Relaxed structures: Pd(001) on MgAl2O4(001) (spinel structure)

The metal film is strained to fit the substrate, and the learned potential PET-MAD placed it. DFT then relaxed the substrate's upper half and the film's two nearest planes, with the rest of the film rigid.

The substrate's slab alone (16 Al, 8 Mg and 32 O atoms), relaxed in r2SCAN+rVV10:
56
Lattice="5.7061 5.7061 0 -5.7061 5.7061 0 0 0 25.7344" pbc="T T F"
O 0 2.95 5.5
O 0.004 5.427 5.535
O -0.007 8.838 5.535
O -0.004 11.315 5.502
Mg -1.418 1.421 5.718
Mg 1.419 1.432 5.716
O -2.769 3.023 5.719
O 2.767 3.025 5.738
O -2.94 5.535 5.719
O 2.936 5.534 5.738
Al -1.378 4.291 5.783
Al 1.39 4.299 5.802
Al -1.391 9.967 5.802
Al 1.378 9.973 5.784
Mg -0.001 7.133 6.464
O -4.114 4.265 7.608
O -1.593 4.294 7.608
O 1.6 4.295 7.634
O 4.105 4.264 7.634
Al -2.826 5.7 7.714
O -4.065 7.128 7.731
O 4.064 7.136 7.731
Al 2.826 8.565 7.715
Al 2.828 5.705 7.757
O -1.541 7.128 7.762
O 1.539 7.137 7.762
Al -2.83 8.56 7.757
Mg 0 4.28 8.686
Mg 0 9.986 8.686
Al -1.424 1.452 9.616
O -2.848 5.819 9.613
O 2.85 5.922 9.643
Al -4.28 7.108 9.617
O -2.849 8.345 9.644
O 2.849 8.446 9.612
O 0.015 0.173 9.741
O -0.015 2.679 9.74
Al -1.42 7.106 9.66
Al 1.422 7.16 9.658
O -0.014 5.872 9.767
O 0.015 8.394 9.767
Mg -2.852 4.28 10.908
O -1.254 1.345 11.636
O 1.255 1.511 11.635
Al -0.019 2.888 11.571
Al -0.008 5.656 11.59
Al 0.015 8.608 11.591
Al 0.02 11.376 11.572
Mg 2.849 2.861 11.658
Mg 2.861 5.698 11.657
O 1.258 7.046 11.654
O -1.254 7.22 11.655
O -1.147 4.276 11.838
O 1.148 9.991 11.84
O 1.33 4.278 11.869
O -1.328 9.99 11.871

The strained film alone (36 Pd atoms), relaxed in r2SCAN+rVV10:
36
Lattice="5.7061 5.7061 0 -5.7061 5.7061 0 0 0 25.7344" pbc="T T F"
Pd 0.833 2.767 14.001
Pd -1.069 4.669 14.001
Pd 2.735 4.669 14.001
Pd -2.971 6.571 14.001
Pd 0.833 6.571 14.001
Pd 4.637 6.571 14.001
Pd -1.069 8.473 14.001
Pd 2.735 8.473 14.001
Pd 0.833 10.375 14.001
Pd 0.834 0.865 15.988
Pd -1.068 2.767 15.988
Pd 2.736 2.767 15.988
Pd -2.97 4.669 15.988
Pd 0.834 4.669 15.988
Pd 4.638 4.669 15.988
Pd -1.068 6.571 15.988
Pd 2.736 6.571 15.988
Pd 0.834 8.473 15.988
Pd 0.836 2.769 17.994
Pd -1.066 4.671 17.994
Pd 2.738 4.671 17.994
Pd -2.968 6.573 17.994
Pd 0.836 6.573 17.994
Pd 4.64 6.573 17.994
Pd -1.066 8.475 17.994
Pd 2.738 8.475 17.994
Pd 0.836 10.377 17.994
Pd 0.836 0.867 19.94
Pd -1.066 2.769 19.94
Pd 2.738 2.769 19.94
Pd -2.968 4.671 19.94
Pd 0.836 4.671 19.94
Pd 4.64 4.671 19.94
Pd -1.066 6.573 19.94
Pd 2.738 6.573 19.94
Pd 0.836 8.475 19.94
